Relaxed surfaces of V2GaC (P63/mmc)

Miller indices refer to the conventional cell with roughly a = 2.9 Å, c = 12.8 Å. A slab's termination, or an adsorbate's site, needn't be the most stable one. Unless it was free, the lattice is the bulk crystal's, which may come from another functional.

A (0001) slab with H added as an adsorbate (C6Ga6HV12), relaxed in RPBE with the first 15 atoms held:
25
Lattice="0 5.1168 0 -4.4313 2.5584 0 0 0 25.3857" pbc="T T F"
Ga -1.477 0.853 5.987
Ga -2.954 3.411 5.987
Ga 0 3.411 5.987
V -2.954 1.706 8.173
V 0 1.706 8.173
V -1.477 4.264 8.173
C 0 0 9.272
C -1.477 2.558 9.272
C -2.954 5.117 9.272
V -1.477 0.853 10.372
V -2.954 3.411 10.372
V 0 3.411 10.372
Ga -2.954 1.706 12.514
Ga 0 1.706 12.514
Ga -1.477 4.264 12.514
V -1.476 0.852 14.645
V -2.953 3.411 14.675
V -4.43 5.969 14.675
C -0.005 0.003 15.772
C -1.476 2.551 15.772
C -2.947 5.12 15.772
V -2.938 1.696 16.828
V -0.013 1.697 16.828
V -1.476 4.28 16.828
H -1.475 0.851 17.836

A (0001) slab with H added as an adsorbate (C6Ga6HV12), relaxed in RPBE with the first 15 atoms held:
25
Lattice="0 5.1168 0 -4.4313 2.5584 0 0 0 25.3857" pbc="T T F"
Ga -1.477 0.853 5.987
Ga -2.954 3.411 5.987
Ga 0 3.411 5.987
V -2.954 1.706 8.173
V 0 1.706 8.173
V -1.477 4.264 8.173
C 0 0 9.272
C -1.477 2.558 9.272
C -2.954 5.117 9.272
V -1.477 0.853 10.372
V -2.954 3.411 10.372
V 0 3.411 10.372
Ga -2.954 1.706 12.514
Ga 0 1.706 12.514
Ga -1.477 4.264 12.514
V -1.5 0.866 14.662
V -2.932 3.424 14.662
V 0 3.385 14.662
C 0 0 15.665
C -1.477 2.558 15.826
C -2.954 5.117 15.826
V 0 1.63 16.832
V -3.02 1.744 16.832
V -1.411 4.302 16.832
H 0 0 17.969

A (0001) slab with OH added as an adsorbate (C6Ga6HOV12), relaxed in RPBE with the first 15 atoms held:
26
Lattice="0 5.1168 0 -4.4313 2.5584 0 0 0 25.3857" pbc="T T F"
Ga -1.477 0.853 5.987
Ga -2.954 3.411 5.987
Ga 0 3.411 5.987
V -2.954 1.706 8.173
V 0 1.706 8.173
V -1.477 4.264 8.173
C 0 0 9.272
C -1.477 2.558 9.272
C -2.954 5.117 9.272
V -1.477 0.853 10.372
V -2.954 3.411 10.372
V 0 3.411 10.372
Ga -2.954 1.706 12.514
Ga 0 1.706 12.514
Ga -1.477 4.264 12.514
V -1.477 0.852 14.643
V -2.954 3.411 14.68
V 0 3.411 14.68
C -4.431 2.558 15.763
C -1.477 2.558 15.764
C -2.954 5.116 15.764
V -2.925 1.689 16.827
V -0.029 1.688 16.827
V -1.477 4.297 16.827
O -1.476 0.852 18.157
H -1.476 0.854 19.122

A (0001) slab with OH added as an adsorbate (C6Ga6HOV12), relaxed in RPBE with the first 15 atoms held:
26
Lattice="0 5.1168 0 -4.4313 2.5584 0 0 0 25.3857" pbc="T T F"
Ga -1.477 0.853 5.987
Ga -2.954 3.411 5.987
Ga 0 3.411 5.987
V -2.954 1.706 8.173
V 0 1.706 8.173
V -1.477 4.264 8.173
C 0 0 9.272
C -1.477 2.558 9.272
C -2.954 5.117 9.272
V -1.477 0.853 10.372
V -2.954 3.411 10.372
V 0 3.411 10.372
Ga -2.954 1.706 12.514
Ga 0 1.706 12.514
Ga -1.477 4.264 12.514
V -1.503 0.868 14.657
V -2.929 3.426 14.657
V 0 3.382 14.657
C 0 0 15.658
C -1.477 2.558 15.837
C -2.954 5.117 15.837
V 0 1.613 16.835
V -3.034 1.752 16.835
V -1.397 4.31 16.835
O 0 0 18.233
H 0 0 19.2
